Relaxed surfaces of ScSbRuMg (F-43m)

Miller indices refer to the conventional cell with roughly a = 6.5 Å. A slab's termination, or an adsorbate's site, needn't be the most stable one. Unless it was free, the lattice is the bulk crystal's, which may come from another functional.

A (311) slab (7 Mg, 7 Ru, 7 Sb and 7 Sc atoms), relaxed in r2SCAN with the first 10 atoms held:
28
Lattice="4.6232 0 0 -2.3116 7.6666 0 0 0 28.2064" pbc="T T F"
Ru 0 5.576 11.885
Sb 0 2.788 12.378
Mg 0 0 12.871
Sc 2.312 4.879 13.364
Ru 2.312 2.091 13.857
Sb 0 6.97 14.35
Mg 0 4.182 14.842
Sc 0 1.394 15.335
Ru 2.312 6.273 15.828
Sb 2.312 3.485 16.321
Mg 0 5.66 6.653
Sc -0.001 0.144 7.872
Ru 2.311 5.05 8.075
Sb 2.311 2.234 8.322
Sc 0 4.421 9.297
Ru -0.001 1.505 9.976
Sb 2.312 6.314 10.408
Mg 2.311 3.465 10.84
Sc 2.311 0.573 11.115
Mg 2.312 0.652 16.845
Sc 0.001 5.458 17.515
Ru 0 2.619 17.632
Sb 2.312 7.58 18.222
Sc 2.312 2.208 19.234
Ru 0.001 7.182 19.703
Sb 0 3.935 20.191
Mg 2.312 5.617 20.507
Mg 0.001 0.878 20.96

A (100) slab (10 Mg, 10 Ru, 10 Sb and 10 Sc atoms), relaxed in r2SCAN:
40
Lattice="6.5381 0 0 0 6.5381 0 0 0 31.2453" pbc="T T F"
Sb 3.556 0.267 7.483
Mg 5.884 2.777 7.81
Mg 2.77 3.692 7.837
Sc 0.112 6.225 7.826
Ru 1.494 1.534 8.992
Ru 4.864 4.935 9.206
Sc 3.083 6.407 10.409
Sc 0.118 3.372 10.574
Sb 6.443 0.115 10.715
Sb 3.367 3.119 10.661
Mg 4.83 4.935 12.226
Mg 1.688 1.603 12.31
Ru 1.656 4.893 12.35
Ru 4.882 1.628 12.43
Sb 6.531 3.276 13.924
Sc 0 6.517 13.949
Sc 3.277 3.273 13.978
Sb 3.274 6.517 13.996
Ru 1.613 1.632 15.584
Mg 4.948 1.624 15.584
Mg 1.599 4.893 15.623
Ru 4.934 4.901 15.624
Sc 3.27 0.004 17.23
Sb 3.273 3.248 17.212
Sb 0.017 0.007 17.284
Sc 0.01 3.248 17.258
Ru 1.665 4.897 18.777
Ru 4.891 1.624 18.858
Mg 4.859 4.872 18.898
Mg 1.717 1.666 18.982
Sb 0.104 3.384 20.493
Sb 3.18 6.388 20.547
Sc 6.429 0.103 20.634
Sc 3.464 3.138 20.799
Ru 1.683 1.666 22.002
Ru 5.054 4.803 22.216
Mg 3.777 0.423 23.371
Sc 6.435 2.955 23.382
Mg 0.663 6.046 23.398
Sb 2.991 3.536 23.725

A (310) slab (10 Mg, 10 Ru, 10 Sb and 10 Sc atoms), relaxed in r2SCAN with the first 16 atoms held:
40
Lattice="6.5381 0 0 0 10.3377 0 0 0 24.2039" pbc="T T F"
Mg 1.635 4.135 10.551
Ru 4.904 4.135 10.551
Sb 0 9.304 10.551
Sc 3.269 9.304 10.551
Sc 0 2.068 11.585
Sb 3.269 2.068 11.585
Ru 1.635 7.236 11.585
Mg 4.904 7.236 11.585
Mg 1.635 0 12.619
Ru 4.904 0 12.619
Sb 0 5.169 12.619
Sc 3.269 5.169 12.619
Ru 1.635 3.101 13.653
Mg 4.904 3.101 13.653
Sc 0 8.27 13.653
Sb 3.269 8.27 13.653
Mg 6.223 7.035 6.669
Mg 2.836 7.586 7.014
Sb 3.276 0.138 7.44
Sc 0.346 10.092 7.692
Ru 1.585 5.234 7.817
Sc 3.187 3.267 8.282
Sb 6.521 3.204 8.393
Ru 4.947 8.547 8.512
Sc 0.142 6.35 9.449
Mg 4.937 1.117 9.456
Sb 3.392 6.215 9.504
Ru 1.517 1.157 9.597
Ru 4.786 6.079 14.607
Sb 0.123 1.021 14.7
Mg 1.668 6.12 14.748
Sc 3.411 0.887 14.755
Ru 1.678 9.027 15.692
Sb 3.252 4.032 15.811
Sc 6.456 3.969 15.922
Ru 4.854 2.003 16.387
Sc 3.615 7.482 16.512
Sb 0.007 7.098 16.764
Mg 6.106 9.988 17.19
Mg 2.954 0.201 17.535

A (210) slab (14 Mg, 14 Ru, 14 Sb and 14 Sc atoms), relaxed in r2SCAN with the first 20 atoms held:
56
Lattice="6.5381 0 0 0 14.6197 0 0 0 25.1338" pbc="T T F"
Ru 1.635 0.731 11.105
Mg 4.904 0.731 11.105
Mg 1.635 8.041 11.105
Ru 4.904 8.041 11.105
Sc 0 5.848 11.836
Sb 3.269 5.848 11.836
Sb 0 13.158 11.836
Sc 3.269 13.158 11.836
Mg 1.635 3.655 12.567
Ru 4.904 3.655 12.567
Ru 1.635 10.965 12.567
Mg 4.904 10.965 12.567
Sc 0 1.462 13.298
Sb 3.269 1.462 13.298
Sb 0 8.772 13.298
Sc 3.269 8.772 13.298
Ru 1.635 6.579 14.029
Mg 4.904 6.579 14.029
Mg 1.635 13.889 14.029
Ru 4.904 13.889 14.029
Sb 3.237 4.326 7.476
Mg 6.317 11.594 7.594
Mg 1.349 2.344 7.823
Mg 4.565 9.367 7.899
Mg 5.971 4.637 8.043
Sc 2.806 11.881 8.156
Ru 1.733 9.481 8.446
Ru 5.049 2.063 8.48
Sb 3.211 0.098 8.904
Sc 3.323 6.893 8.932
Sb 6.493 7.339 8.952
Sc 0.075 14.493 8.99
Ru 1.583 5.175 9.749
Ru 4.881 12.42 9.71
Sc 3.434 3.094 10.274
Sc 0.147 10.383 10.301
Sb 0.039 2.915 10.442
Sb 3.318 10.203 10.463
Sb 0.039 4.395 14.692
Sb 3.318 11.726 14.671
Sc 0.147 11.547 14.833
Sc 3.434 4.216 14.86
Ru 1.583 2.135 15.385
Ru 4.881 9.509 15.424
Sc 0.075 7.437 16.144
Sc 3.323 0.417 16.202
Sb 3.211 7.212 16.23
Sb 6.493 14.59 16.182
Ru 5.049 5.247 16.654
Ru 1.733 12.448 16.688
Sc 2.806 10.049 16.978
Mg 5.971 2.673 17.091
Mg 4.565 12.562 17.235
Mg 1.349 4.966 17.311
Mg 6.317 10.336 17.54
Sb 3.237 2.984 17.658
